Relaxed structures from a DFT study of these cases:
- an O vacancy with 2 N in place of 2 O beside it near the interface of amorphous SiO2 on amorphous InGaZnO4 (model 2)
- an O vacancy near the interface of amorphous SiO2 on amorphous InGaZnO4 (model 2)

They can include metastable forms and reference structures, such as a clean host or a free molecule. Learned potentials proposed many of the starting structures, and made any amorphous part.

A periodic cell (Ga20In20N2O147Si35Zn20, charge +3, net moment 1 μB), relaxed in r2SCAN:
244
Lattice="11 0 0 0 11 0 0 0 26.7144" pbc="T T T"
O 4.786 3.112 0.012
In 8.335 5.708 0.048
O 1.344 6.945 0.133
In 10.994 9.131 0.06
O 3.627 9.166 0.131
Zn 9.015 1.188 0.227
O 7.017 1.416 0.208
Zn 10.754 3.465 0.605
O 7.266 3.913 0.582
O 6.698 6.873 0.744
O 6.824 9.447 0.905
Zn 5.895 0.11 0.959
O 9.753 10.599 1
Ga 2.58 10.578 1.084
Zn 2.855 7.717 1.188
O 9.898 7.883 1.357
Zn 2.415 2.613 1.725
Zn 0.041 6.348 1.689
O 4.237 0.121 1.816
O 3.934 6.312 1.766
O 1.555 9.149 1.793
O 9.59 2.448 1.851
O 1.023 4.199 1.996
O 1.615 0.899 2.106
O 9.17 5.393 2.114
In 8.558 9.262 2.235
Zn 10.551 0.758 2.465
In 7.948 3.484 2.643
In 5.77 6.683 2.611
O 3.449 3.383 3.104
In 2.807 5.348 3.244
O 1.15 6.767 3.309
O 6.607 2.106 3.429
O 7.584 7.702 3.409
Ga 4.569 10.319 3.48
O 8.952 10.876 3.538
Ga 1.608 8.586 3.607
O 6.841 5.13 3.659
O 3.539 8.787 3.683
In 0.124 3.59 3.783
Ga 8.591 6.07 3.79
O 6.372 10.264 3.752
Zn 1.939 0.761 4.113
Zn 4.82 2.471 4.078
O 0.266 1.652 4.312
Ga 7.382 0.738 4.42
O 4.485 6.305 4.414
O 3.825 0.675 4.503
O 9.273 4.12 4.473
O 0.884 10.009 4.578
Zn 6.929 8.771 5.06
Zn 10.081 0.152 5.163
O 1.639 4.665 5.157
Ga 5.828 5.246 5.354
O 9.481 6.606 5.4
Ga 3.807 7.821 5.421
O 1.886 7.899 5.584
O 8.635 1.408 5.655
O 4.699 3.743 5.727
In 0.501 6.391 5.933
O 6.698 6.884 5.973
O 5.062 9.123 5.959
O 8.317 9.676 6.099
Ga 2.894 3.715 6.244
O 6.151 1.088 6.276
In 4.307 0.149 6.529
In 9.074 3.256 6.518
O 7.203 4.439 6.479
Ga 1.103 9.547 6.453
O 2.642 1.904 6.565
Ga 8.213 6.091 6.795
O 0.048 0.056 6.9
O 4.027 6.76 6.981
Zn 7.805 0.413 7.279
Zn 6.195 2.852 7.303
O 0.039 3.086 7.266
O 2.686 9.929 7.303
Ga 0.994 1.519 7.389
Zn 5.711 7.766 7.449
O 10.871 8.421 7.45
Ga 9.047 8.892 7.555
O 9.436 5.123 7.915
O 1.118 6.221 8.018
O 2.841 4.234 8.059
O 8.032 2.267 8.151
O 8.188 7.369 8.218
Ga 3.007 6.098 8.293
O 4.39 0.594 8.637
Zn 0.346 4.469 8.581
Zn 3.402 2.437 8.82
O 8.33 10.102 8.798
N 5.932 5.954 8.859
O 5.437 8.798 8.992
O 1.665 1.493 9.122
O 5.535 2.985 9.147
Ga 0.618 7.814 9.154
In 3.553 9.672 9.163
N 4.966 5.629 9.42
Ga 8.864 6.036 9.564
O 2.689 7.531 9.627
Ga 8.479 2.629 9.88
Zn 9.782 10.508 10.044
O 9.878 1.443 10.129
O 0.511 9.507 10.056
O 10.359 6.98 10.167
In 7.01 8.874 10.294
In 5.37 1.164 10.363
Ga 0.563 1.972 10.469
O 8.953 4.335 10.491
O 0.81 3.869 10.606
Ga 5.289 4.076 10.714
O 3.77 2.86 10.869
O 7.822 6.944 10.953
O 3.44 10.448 11.081
O 7.291 1.953 11.156
Ga 3.59 7.187 11.289
O 6.032 10.482 11.385
O 8.684 9.647 11.516
Ga 2.431 3.916 11.551
O 5.274 7.81 11.84
In 1.508 10.133 11.779
Zn 10.268 4.615 11.947
O 3.4 5.469 11.897
O 0.933 1.171 12.065
In 9.607 7.856 12.121
O 2.626 8.185 12.473
In 7.513 0.275 12.582
Zn 6.805 3.406 12.565
In 6.694 6.303 12.656
O 10.738 6.256 12.78
In 4.346 9.614 12.858
O 2.189 3.634 13.319
O 0.26 9.053 13.329
Zn 1.225 7.156 13.427
O 6.159 1.886 13.525
O 7.953 4.687 13.534
O 10.173 3.413 13.575
O 8.136 7.51 13.693
O 9.016 0.695 13.805
O 2.393 10.511 13.792
In 0.774 2.097 13.91
In 3.386 5.053 14.185
O 5.628 10.521 14.17
O 5.22 6.151 14.262
Si 1.104 9.866 14.512
Si 9.05 4.043 14.596
Si 5.554 1.039 14.775
O 0.127 0.064 15.035
O 4.059 1.549 15.146
O 2.126 6.471 15.082
Si 9.473 10.939 15.133
Si 8.142 8.04 15.236
O 8.931 9.436 15.204
O 8.213 2.958 15.438
O 4.011 8.197 15.453
Si 5.275 7.175 15.57
O 6.566 8.099 15.616
O 1.589 2.514 15.676
O 9.782 4.963 15.724
O 1.434 8.89 15.742
Si 2.541 7.755 16.033
O 6.478 1.158 16.103
Si 3.103 2.423 16.107
O 3.834 3.984 16.087
O 8.815 7.184 16.402
O 9.065 0.695 16.484
Si 7.9 1.81 16.531
O 5.08 6.187 16.826
Si 9.351 5.811 17.055
Si 4.633 4.731 17.372
O 3.128 1.955 17.627
O 2.652 7.533 17.598
O 5.898 3.868 17.796
O 8.196 5.051 17.886
O 7.95 2.396 18.023
O 10.514 6.182 18.111
O 0.73 0.787 18.395
Si 7.363 3.816 18.507
O 3.643 4.856 18.61
Si 2 1.774 18.773
O 1.385 3.187 19.247
Si 2.607 7.923 19.179
O 9.87 9.785 19.262
O 3.009 9.461 19.436
Si 10.859 0.057 19.572
Si 10.852 6.551 19.669
O 1.139 7.521 19.684
O 2.9 1.092 19.932
O 3.664 7.043 20.004
O 7.33 3.846 20.109
Si 3.799 5.449 20.129
O 9.941 1.14 20.378
O 9.712 7.43 20.425
O 0.116 5.154 20.465
Si 2.579 10.616 20.499
Si 1.247 4.002 20.64
Si 9.311 8.99 20.61
O 0.982 10.511 20.619
O 5.242 5.209 20.739
O 2.645 4.745 20.999
O 7.725 9.036 20.987
Si 6.489 4.426 21.368
Si 9.415 0.586 21.817
O 0.979 2.904 21.803
O 7.794 0.526 21.941
O 9.848 9.974 21.851
O 3.234 10.52 21.943
O 7.376 5.447 22.222
Si 7.271 9.993 22.243
O 5.902 3.228 22.281
O 5.68 9.843 22.325
O 10.058 1.517 22.972
Si 4.43 10.593 22.993
Si 0.473 2.28 23.19
O 4.928 1.062 23.435
O 9.634 4.965 23.448
O 8.836 7.369 23.38
Si 8.263 5.85 23.503
Si 5.355 2.595 23.636
O 7.859 9.697 23.744
O 1.403 1.225 24.037
O 3.994 3.318 24.217
O 0.496 3.477 24.279
O 3.871 9.853 24.313
O 0.944 6.012 24.424
Si 8.894 8.629 24.389
Si 10.784 4.884 24.544
O 6.493 2.791 24.797
O 10.337 9.138 24.845
O 7.517 5.597 24.891
O 3.183 7.333 24.991
O 5.613 8.3 25.44
Si 4.038 8.666 25.359
Si 2.078 6.285 25.538
Si 1.212 1.256 25.651
Si 3.507 3.452 25.74
O 8.206 8.12 25.82
O 2.804 4.88 25.987
O 10.227 4.905 26.11
O 10.796 1.816 26.218
O 2.405 2.311 26.292
O 1.52 10.784 26.264
Si 6.393 2.864 26.411
Si 6.765 8.222 26.54

A periodic cell (Ga20In20N2O147Si35Zn20, charge +1, net moment 1 μB), relaxed in r2SCAN:
244
Lattice="11 0 0 0 11 0 0 0 26.7144" pbc="T T T"
In 8.283 5.631 0.08
O 1.286 6.975 0.074
In 10.944 9.07 0.101
O 3.531 9.159 0.114
O 6.909 1.34 0.171
Zn 8.911 1.096 0.252
Zn 10.597 3.399 0.615
O 7.166 3.848 0.56
O 6.701 6.862 0.713
Zn 5.818 0.056 1.004
O 6.78 9.417 0.963
O 9.693 10.538 1.052
Ga 2.49 10.578 1.09
Zn 2.738 7.686 1.239
O 9.808 7.81 1.36
Zn 2.215 2.628 1.697
O 3.947 6.324 1.703
Zn 10.95 6.273 1.71
O 4.15 0.098 1.837
O 9.411 2.372 1.812
O 1.466 9.172 1.796
O 0.839 4.159 1.986
O 1.515 0.894 2.113
O 9.056 5.311 2.103
In 8.514 9.197 2.325
Zn 10.434 0.757 2.503
In 5.74 6.708 2.583
In 7.827 3.444 2.673
O 3.374 3.383 2.966
O 1.323 6.78 3.013
In 2.825 5.343 3.217
O 7.458 7.674 3.443
O 6.489 2.038 3.456
Ga 4.452 10.313 3.506
O 6.741 5.101 3.634
Ga 1.487 8.55 3.622
O 8.801 10.877 3.573
Ga 8.542 6.055 3.828
O 3.418 8.814 3.769
In 0.036 3.662 3.86
O 6.221 10.177 3.874
Zn 4.672 2.44 3.991
Zn 1.799 0.751 4.131
O 0.13 1.684 4.291
O 4.412 6.338 4.384
O 3.693 0.669 4.541
Ga 7.219 0.67 4.526
O 9.151 4.166 4.519
O 0.745 10.015 4.537
O 9.786 6.895 4.844
O 1.527 4.684 5.12
Zn 9.917 0.188 5.179
Zn 6.821 8.645 5.201
Ga 5.705 5.236 5.292
Ga 3.639 7.776 5.447
O 1.699 7.839 5.514
O 4.505 3.722 5.579
O 8.498 1.475 5.708
In 0.27 6.37 6.069
O 6.603 6.79 6.057
O 8.217 9.653 6.107
Ga 2.749 3.738 6.226
O 4.942 8.993 6.152
O 6.066 0.907 6.265
Ga 0.934 9.54 6.392
In 4.176 0.023 6.542
O 6.918 4.282 6.46
O 2.42 1.932 6.583
In 8.884 3.388 6.553
O 10.908 0.082 6.876
O 3.774 6.626 6.929
Zn 5.962 2.7 7.035
O 2.519 9.845 7.231
Zn 7.823 0.526 7.388
Ga 0.757 1.594 7.4
O 10.82 3.186 7.359
Ga 7.313 5.887 7.508
O 10.769 8.414 7.459
Ga 8.94 8.909 7.582
Zn 5.234 7.789 7.723
O 9.062 5.367 7.858
O 2.728 4.204 8.039
O 0.843 6.077 8.069
O 7.976 2.378 8.251
Ga 2.763 6.028 8.286
O 4.118 0.454 8.609
O 8.002 7.631 8.578
Zn 3.172 2.352 8.68
O 5.176 2.763 8.742
Zn 0.034 4.437 8.843
N 5.871 6.187 8.75
O 8.425 10.254 8.773
Ga 0.62 7.893 9.135
O 1.401 1.524 9.157
In 3.115 9.733 9.248
O 2.485 7.553 9.41
O 4.951 8.648 9.501
N 5.014 5.791 9.698
Ga 8.93 6.233 9.662
Ga 8.377 2.853 9.962
O 0.725 9.698 9.954
Ga 5.311 3.982 10.109
Zn 9.781 10.584 10.103
O 10.396 7.193 10.243
O 9.397 4.434 10.297
In 7.004 8.822 10.292
In 5.024 1.109 10.389
O 9.634 1.557 10.521
Ga 0.422 2.016 10.617
O 0.9 3.845 10.735
O 3.872 2.933 10.835
Ga 4.114 7.23 10.853
O 6.798 3.165 10.952
O 6.512 10.868 10.959
O 7.974 6.879 11.165
O 3.607 10.684 11.209
O 8.768 9.566 11.516
Ga 2.571 4.014 11.558
O 3.245 5.723 11.829
In 1.625 10.194 11.813
Zn 10.426 4.661 12.027
O 5.593 7.976 11.982
O 2.86 8.253 12.042
O 0.975 1.174 12.14
In 9.812 7.886 12.291
In 7.613 0.056 12.654
O 0.011 6.281 12.806
Zn 6.419 3.649 12.937
In 6.935 6.471 12.904
Zn 1.838 6.766 12.952
In 4.337 9.464 12.97
O 0.341 9.164 13.2
O 2.424 3.662 13.321
O 6.455 1.811 13.463
O 10.279 3.37 13.611
O 8.111 4.734 13.584
In 1.014 2.221 13.928
In 4.142 4.883 13.901
O 8.347 7.707 13.928
O 2.539 10.361 13.861
O 9.066 0.394 13.957
O 5.787 10.505 14.004
O 5.577 6.502 14.456
Si 1.187 9.737 14.493
Si 9.162 4.025 14.625
Si 5.758 1.002 14.702
O 2.666 6.372 14.799
O 4.3 1.579 15.109
O 0.327 10.97 15.131
Si 9.694 10.848 15.311
O 8.293 2.971 15.495
Si 8.292 8.099 15.511
O 4.137 8.37 15.592
O 1.453 8.59 15.575
O 1.82 2.483 15.715
O 9.295 9.337 15.697
O 9.94 4.908 15.763
Si 5.466 7.43 15.774
Si 2.693 7.595 15.873
O 6.737 8.403 15.911
O 6.688 1.009 16.031
Si 3.353 2.47 16.099
O 4.096 3.999 16.096
Si 8.033 1.766 16.54
O 9.306 0.78 16.56
O 8.684 6.962 16.563
O 5.214 6.337 16.953
Si 9.501 5.697 17.118
Si 4.812 4.819 17.358
O 2.654 7.362 17.47
O 3.346 1.953 17.619
O 6.121 4.027 17.792
O 7.912 2.257 18.065
O 8.574 4.814 18.094
O 10.694 6.223 18.068
O 0.887 0.784 18.325
Si 7.5 3.724 18.58
O 3.783 4.803 18.581
Si 2.175 1.753 18.72
Si 2.702 7.865 19.015
O 1.547 3.149 19.241
O 3.088 9.421 19.233
O 9.96 9.789 19.182
Si 10.981 0.047 19.473
Si 10.987 6.553 19.638
O 1.279 7.508 19.672
O 3.033 1.02 19.886
O 3.792 7.045 19.868
Si 3.909 5.457 20.066
O 7.367 3.718 20.182
O 10.072 1.145 20.276
O 0.227 5.137 20.416
O 9.842 7.441 20.387
Si 2.685 10.521 20.372
Si 9.417 8.999 20.542
O 1.087 10.448 20.507
Si 1.372 3.996 20.609
O 5.346 5.242 20.7
O 7.829 9.029 20.93
O 2.753 4.777 20.959
Si 6.51 4.388 21.382
Si 9.494 0.607 21.703
O 7.871 0.53 21.803
O 1.098 2.926 21.798
O 9.946 10.004 21.766
O 3.329 10.33 21.815
O 7.391 5.406 22.241
Si 7.364 10.005 22.172
O 5.816 3.244 22.285
O 5.778 9.839 22.304
O 10.087 1.568 22.854
Si 4.463 10.521 22.925
Si 0.506 2.293 23.151
O 4.853 1.037 23.324
O 9.631 4.964 23.446
O 8.807 7.372 23.38
Si 8.263 5.846 23.518
Si 5.261 2.561 23.613
O 7.973 9.76 23.668
O 1.362 1.202 24.024
O 3.893 3.258 24.205
O 0.488 3.465 24.262
O 3.885 9.813 24.255
O 0.928 5.995 24.397
Si 8.907 8.641 24.381
Si 10.773 4.868 24.55
O 6.398 2.737 24.776
O 7.513 5.598 24.903
O 10.363 9.089 24.854
O 3.175 7.319 24.957
Si 3.998 8.663 25.363
Si 2.051 6.298 25.517
O 5.578 8.326 25.473
Si 1.117 1.239 25.638
Si 3.418 3.429 25.734
O 8.165 8.21 25.791
O 2.766 4.883 25.973
O 10.198 4.874 26.101
O 10.678 1.772 26.174
O 2.282 2.324 26.281
O 1.452 10.784 26.258
Si 6.299 2.799 26.395
Si 6.75 8.231 26.551
O 4.694 3.051 26.7

A periodic cell (Ga20In20N2O147Si35Zn20), relaxed in r2SCAN:
244
Lattice="11 0 0 0 11 0 0 0 26.7144" pbc="T T T"
In 0.02 8.991 0.013
O 7.021 1.459 0.113
In 8.45 5.819 0.103
O 3.522 9.03 0.106
Zn 9.043 1.121 0.202
O 7.25 3.967 0.537
Zn 10.741 3.48 0.586
O 6.727 6.923 0.728
O 6.797 9.493 0.887
Zn 5.928 0.207 0.976
O 9.76 10.493 0.96
Ga 2.556 10.484 1.068
Zn 2.702 7.542 1.223
O 9.739 7.72 1.207
Zn 2.367 2.493 1.705
O 3.985 6.202 1.659
O 4.246 0.019 1.753
O 9.562 2.369 1.78
O 1.455 9.137 1.794
O 1.036 4.031 1.997
O 1.632 0.797 2.132
O 9.11 5.27 2.092
In 8.506 9.161 2.197
Zn 10.745 6.535 2.325
Zn 10.576 0.664 2.409
In 7.899 3.401 2.552
In 5.748 6.601 2.574
O 3.563 3.269 2.929
O 1.519 6.802 2.947
In 2.848 5.181 3.121
O 6.614 1.909 3.24
O 7.51 7.594 3.404
Ga 4.565 10.22 3.415
O 8.944 10.708 3.521
Ga 1.667 8.565 3.623
In 0.014 3.546 3.739
O 6.769 5.018 3.665
O 3.569 8.697 3.659
Ga 8.524 5.939 3.806
O 6.359 10.131 3.752
Zn 4.86 2.329 3.954
Zn 1.906 0.773 4.24
O 0.147 1.58 4.202
O 3.852 0.587 4.433
Ga 7.368 0.618 4.359
O 9.114 3.998 4.41
O 4.444 6.192 4.393
O 10.122 6.686 4.361
O 0.925 9.96 4.62
O 1.6 4.538 4.986
Zn 10.094 0.049 5.108
Zn 6.894 8.652 5.062
Ga 5.725 5.116 5.358
Ga 3.757 7.642 5.442
O 8.617 1.279 5.571
O 4.651 3.545 5.552
O 1.855 7.778 5.554
Ga 2.815 3.476 6.009
In 0.41 6.226 5.988
O 6.715 6.77 6.001
O 5.005 8.973 5.951
O 6.135 0.946 6.174
O 2.292 1.702 6.224
O 8.259 9.456 6.204
In 9.008 3.146 6.44
In 4.289 0.052 6.451
Ga 1.084 9.456 6.486
O 7.041 4.296 6.586
O 9.682 5.307 6.9
O 10.94 10.934 6.9
Ga 7.966 5.875 7.011
O 4.127 6.536 7.009
Zn 7.792 0.23 7.217
O 2.674 9.958 7.28
Ga 0.794 1.478 7.379
Zn 6.098 2.65 7.365
O 10.858 3.049 7.435
Zn 5.599 7.754 7.471
O 10.857 8.315 7.535
Ga 9.022 8.738 7.688
O 2.99 3.891 7.769
O 1.273 6.052 7.939
O 7.95 2.034 8.019
Ga 3.074 5.693 8.27
O 8.114 7.141 8.374
O 4.459 0.821 8.536
Zn 10.915 4.67 8.691
Zn 3.132 2.309 8.838
O 8.278 9.946 8.874
O 5.427 8.862 8.956
O 1.455 1.366 9.112
Ga 0.67 7.75 9.236
In 3.574 9.826 9.17
O 6.048 3.29 9.289
O 8.9 4.381 9.649
Ga 8.158 2.681 9.742
O 2.457 8.072 9.67
Ga 8.817 6.182 9.879
O 10.612 6.409 9.893
N 3.705 5.584 10.021
O 9.688 1.559 10.092
Zn 9.606 10.635 10.156
In 6.861 8.961 10.444
O 10.997 9.221 10.425
In 5.28 1.423 10.465
Ga 0.393 2.062 10.464
Ga 5.113 4.399 10.459
O 3.777 2.897 10.618
O 0.784 3.892 10.734
O 3.374 10.779 10.998
Ga 3.536 7.188 11.137
O 7.988 7.164 11.163
O 7.26 2.109 11.284
Ga 2.58 4.297 11.318
O 5.948 10.687 11.382
O 8.5 9.819 11.647
O 5.285 7.959 11.748
In 1.477 10.134 11.671
O 0.732 1.101 11.972
N 5.561 4.777 12.262
Zn 10.796 4.79 12.267
O 2.64 5.951 12.319
In 9.652 8.226 12.383
O 2.739 8.488 12.389
In 7.487 0.425 12.641
In 4.362 9.794 12.724
In 6.71 6.47 12.794
O 10.774 6.569 12.796
Zn 6.877 3.486 12.857
O 2.658 3.516 13.043
Zn 1.489 7.181 13.396
O 0.322 9.238 13.361
O 8.248 4.702 13.623
O 6.23 1.89 13.664
In 1.263 2.07 13.719
O 10.494 3.423 13.653
O 8.127 7.697 13.848
O 2.354 10.844 13.769
In 3.848 5.089 13.879
O 8.947 0.559 13.988
O 5.593 10.528 14.207
O 5.386 6.509 14.473
Si 1.176 10.032 14.524
Si 9.305 3.99 14.651
Si 5.605 1.016 14.873
O 2.438 6.568 15.051
O 0.199 0.158 15.171
O 4.147 1.581 15.268
Si 9.579 10.922 15.288
Si 8.233 8.103 15.423
O 1.746 2.731 15.548
O 8.425 2.909 15.495
O 9.23 9.359 15.474
O 1.59 8.994 15.674
O 10.012 4.88 15.838
Si 5.402 7.425 15.815
O 4.141 8.434 15.804
O 6.717 8.333 15.95
Si 2.645 7.829 16.049
Si 3.217 2.605 16.091
O 4.043 4.099 16.055
O 6.571 1.136 16.174
O 8.835 7.038 16.446
Si 7.999 1.79 16.584
O 9.128 0.647 16.652
O 5.22 6.343 17.016
Si 9.506 5.748 17.11
Si 4.755 4.843 17.37
O 3.126 2.135 17.619
O 2.513 7.559 17.629
O 6.015 3.979 17.831
O 8.416 4.981 18.019
O 7.971 2.378 18.083
O 10.646 6.235 18.155
O 0.754 0.856 18.358
Si 7.452 3.818 18.561
O 3.707 4.869 18.585
Si 2.013 1.861 18.738
Si 2.601 7.963 19.187
O 9.904 9.823 19.224
O 1.358 3.244 19.253
Si 10.874 0.117 19.518
O 3.025 9.501 19.451
Si 10.899 6.602 19.72
O 1.172 7.586 19.827
O 2.922 1.147 19.879
O 3.693 7.079 19.968
Si 3.835 5.484 20.086
O 7.369 3.846 20.169
O 9.934 1.186 20.32
O 9.71 7.475 20.414
O 0.14 5.207 20.534
Si 2.589 10.684 20.476
Si 9.319 9.039 20.565
O 0.99 10.599 20.59
Si 1.273 4.047 20.652
O 5.275 5.262 20.718
O 7.725 9.101 20.923
O 2.685 4.78 20.971
Si 6.476 4.439 21.38
Si 9.413 0.631 21.76
O 1.031 2.921 21.794
O 9.849 10.023 21.802
O 7.791 0.58 21.878
O 3.229 10.61 21.932
O 5.821 3.229 22.231
Si 7.262 10.049 22.185
O 7.317 5.437 22.301
O 5.67 9.905 22.282
O 10.065 1.549 22.915
Si 4.419 10.624 22.997
Si 0.491 2.283 23.165
O 8.796 7.401 23.35
O 9.622 4.984 23.414
O 4.925 1.082 23.472
Si 8.259 5.873 23.533
Si 5.315 2.633 23.62
O 7.865 9.753 23.672
O 1.403 1.217 24.007
O 3.949 3.352 24.184
O 0.486 3.472 24.247
O 0.95 5.997 24.279
Si 8.873 8.673 24.349
O 3.862 9.861 24.3
Si 10.786 4.887 24.502
O 6.481 2.88 24.736
O 3.24 7.303 24.795
O 10.326 9.149 24.799
O 7.584 5.655 24.957
Si 4.003 8.638 25.331
Si 2.072 6.346 25.389
O 5.589 8.329 25.423
Si 1.22 1.243 25.63
Si 3.472 3.499 25.717
O 8.162 8.229 25.77
O 2.752 4.929 25.928
O 10.256 4.9 26.057
O 10.8 1.798 26.182
O 2.395 2.328 26.25
O 1.541 10.778 26.231
Si 6.394 2.928 26.356
Si 6.739 8.265 26.523
O 1.327 7.128 26.595
O 4.779 3.157 26.662

A periodic cell (Ga20In20N2O147Si35Zn20, charge +4), relaxed in r2SCAN:
244
Lattice="11 0 0 0 11 0 0 0 26.7144" pbc="T T T"
O 4.763 3.133 0.034
In 10.956 9.133 0.024
O 3.516 9.208 0.011
In 8.333 5.808 0.095
O 1.324 6.951 0.109
Zn 9 1.202 0.244
O 7.012 1.476 0.267
Zn 10.723 3.498 0.622
O 7.239 3.98 0.627
O 6.605 6.916 0.735
Zn 5.861 0.16 0.947
O 6.761 9.479 0.906
O 9.723 10.595 1.004
Zn 2.856 7.733 1.124
Ga 2.537 10.576 1.073
O 9.817 7.839 1.257
Zn 2.399 2.614 1.748
Zn 0.035 6.38 1.685
O 4.208 0.072 1.81
O 3.892 6.336 1.795
O 1.535 9.136 1.788
O 9.598 2.466 1.911
O 1.017 4.192 2.012
O 1.597 0.897 2.119
O 9.166 5.4 2.149
In 8.517 9.245 2.199
Zn 10.544 0.737 2.469
In 5.736 6.675 2.63
In 7.918 3.497 2.651
O 3.432 3.376 3.143
In 2.755 5.342 3.241
O 1.123 6.777 3.303
O 6.605 2.095 3.45
O 7.57 7.695 3.415
Ga 4.554 10.295 3.481
O 8.957 10.839 3.544
Ga 1.622 8.574 3.602
O 6.819 5.137 3.692
O 3.542 8.759 3.708
In 0.055 3.56 3.761
Ga 8.579 6.064 3.818
O 6.358 10.255 3.788
Zn 1.932 0.749 4.121
Zn 4.816 2.455 4.1
O 0.254 1.634 4.343
Ga 7.409 0.713 4.387
O 3.823 0.658 4.509
O 9.229 4.109 4.505
O 4.458 6.272 4.464
O 0.9 9.986 4.594
O 1.58 4.651 5.146
Zn 6.933 8.752 5.063
Zn 10.079 0.138 5.18
Ga 5.816 5.23 5.392
O 9.482 6.613 5.416
Ga 3.786 7.761 5.471
O 1.891 7.859 5.614
O 8.598 1.365 5.692
O 4.688 3.718 5.757
In 0.493 6.376 6.009
O 6.691 6.877 6.037
O 5.035 9.091 5.97
O 8.29 9.654 6.134
Ga 2.856 3.694 6.177
O 6.104 1.099 6.373
In 4.292 0.119 6.538
In 9.012 3.231 6.535
O 7.187 4.438 6.532
Ga 1.124 9.521 6.459
O 2.621 1.871 6.567
Ga 8.241 6.103 6.811
O 0.031 0.007 6.923
O 4.044 6.721 7.101
Zn 7.749 0.4 7.31
O 10.962 3.009 7.288
O 2.687 9.935 7.326
Ga 0.967 1.481 7.388
Zn 6.131 2.833 7.4
Zn 5.686 7.853 7.434
O 10.902 8.395 7.475
Ga 9.091 8.9 7.564
O 9.485 5.152 7.92
O 2.737 4.171 7.981
O 1.14 6.205 8.091
O 7.957 2.301 8.223
O 8.235 7.378 8.264
Ga 3.017 6.011 8.411
Zn 0.395 4.427 8.498
Zn 3.4 2.368 8.632
O 4.395 0.565 8.687
O 8.395 10.124 8.813
N 5.873 6.041 8.921
O 5.495 8.806 9.029
O 1.669 1.529 9.128
N 6.644 5.273 9.069
O 5.262 3.015 9.235
Ga 0.696 7.859 9.195
In 3.579 9.631 9.189
Ga 8.995 6.079 9.598
O 2.644 7.681 9.626
Ga 8.464 2.667 9.935
Zn 9.85 10.554 10.046
O 0.555 9.588 10.061
O 9.867 1.495 10.248
O 3.704 5.389 10.213
O 10.45 7.034 10.25
In 7.119 8.925 10.259
Ga 0.59 1.993 10.492
O 9.018 4.365 10.524
In 5.114 1.128 10.569
O 0.835 3.879 10.65
Ga 5.22 4.079 10.805
O 7.887 6.997 10.996
O 3.526 10.515 11.124
O 7.21 2.026 11.188
Ga 2.551 4.171 11.228
Ga 3.523 6.998 11.307
O 3.82 2.857 11.397
O 6.095 10.457 11.43
O 8.758 9.703 11.542
In 1.579 10.09 11.796
O 5.194 7.655 11.887
Zn 10.297 4.689 11.959
O 1.008 1.152 12.059
In 9.623 7.897 12.199
O 2.629 8.175 12.421
In 7.615 0.318 12.543
O 2.678 5.468 12.539
Zn 6.829 3.367 12.678
In 6.703 6.304 12.673
In 4.436 9.516 12.84
O 10.666 6.273 12.909
Zn 1.305 7.026 13.399
O 0.299 9.067 13.379
O 6.221 1.797 13.607
O 7.997 4.684 13.558
O 10.273 3.476 13.658
O 8.101 7.546 13.739
O 9.188 0.716 13.78
O 2.474 10.473 13.813
In 0.574 1.914 13.883
O 5.708 10.397 14.211
In 3.36 5.034 14.419
O 5.243 6.111 14.358
O 2.293 3.028 14.542
Si 1.196 9.825 14.537
Si 9.087 4.081 14.648
Si 5.674 0.888 14.85
O 0.237 0.089 15.067
Si 9.546 10.94 15.143
O 2.074 6.455 15.219
O 8.93 9.474 15.219
Si 8.145 8.059 15.284
O 4.197 1.339 15.357
O 8.25 2.956 15.441
O 4.018 8.127 15.573
Si 5.305 7.135 15.665
O 6.586 8.075 15.728
Si 3.181 2.469 15.81
O 9.805 4.967 15.802
O 1.48 8.915 15.821
O 6.635 1.05 16.148
O 4.022 3.894 16.145
Si 2.532 7.733 16.147
O 8.88 7.219 16.427
O 9.209 0.75 16.473
Si 8.001 1.816 16.564
O 5.141 6.137 16.928
O 2.216 2.064 16.991
Si 9.375 5.849 17.119
Si 4.732 4.676 17.466
O 2.614 7.501 17.71
O 5.97 3.803 17.92
O 8.211 5.085 17.942
O 8.077 2.419 18.045
O 10.536 6.202 18.177
O 0.4 0.761 18.295
Si 1.679 1.752 18.492
Si 7.457 3.809 18.588
O 3.636 4.743 18.612
O 1.232 3.128 19.197
O 2.854 1.008 19.326
Si 2.597 7.862 19.3
O 9.816 9.708 19.32
Si 10.731 0.034 19.587
O 3.047 9.381 19.565
Si 10.841 6.527 19.757
O 1.123 7.504 19.821
Si 3.773 5.318 20.149
O 3.637 6.914 20.07
O 7.427 3.822 20.19
Si 2.592 10.738 20.324
O 9.822 1.104 20.406
O 0.092 5.104 20.506
O 9.68 7.376 20.509
O 0.999 10.65 20.538
Si 1.181 3.905 20.624
O 5.226 5.049 20.719
Si 9.268 8.934 20.679
O 2.613 4.581 20.974
O 7.68 8.988 21.023
Si 6.492 4.354 21.413
O 3.303 10.986 21.741
O 0.914 2.796 21.77
O 7.722 0.489 21.95
Si 9.341 0.55 21.858
O 9.828 9.95 21.882
O 5.575 9.853 22.233
Si 7.17 9.969 22.235
O 5.924 3.131 22.306
O 7.275 5.433 22.293
Si 4.364 10.665 22.907
O 9.985 1.486 23.005
Si 0.408 2.245 23.191
O 8.769 7.369 23.394
O 9.565 4.965 23.461
Si 8.198 5.852 23.547
O 4.977 1.003 23.586
Si 5.373 2.559 23.692
O 7.742 9.68 23.739
O 1.348 1.215 24.052
O 3.691 9.774 24.084
O 3.996 3.289 24.229
O 0.441 3.473 24.242
O 0.896 5.999 24.41
Si 8.804 8.641 24.389
Si 10.73 4.877 24.542
O 6.503 2.829 24.843
O 10.243 9.173 24.832
O 3.154 7.305 24.946
O 7.485 5.619 24.955
Si 3.945 8.694 25.244
O 5.536 8.404 25.399
Si 2.042 6.274 25.51
Si 1.165 1.274 25.665
Si 3.488 3.447 25.744
O 8.113 8.151 25.819
O 2.769 4.871 25.968
O 10.19 4.912 26.114
O 10.757 1.852 26.235
O 2.384 2.305 26.298
O 1.439 10.799 26.28
Si 6.383 2.921 26.453
Si 6.665 8.265 26.524
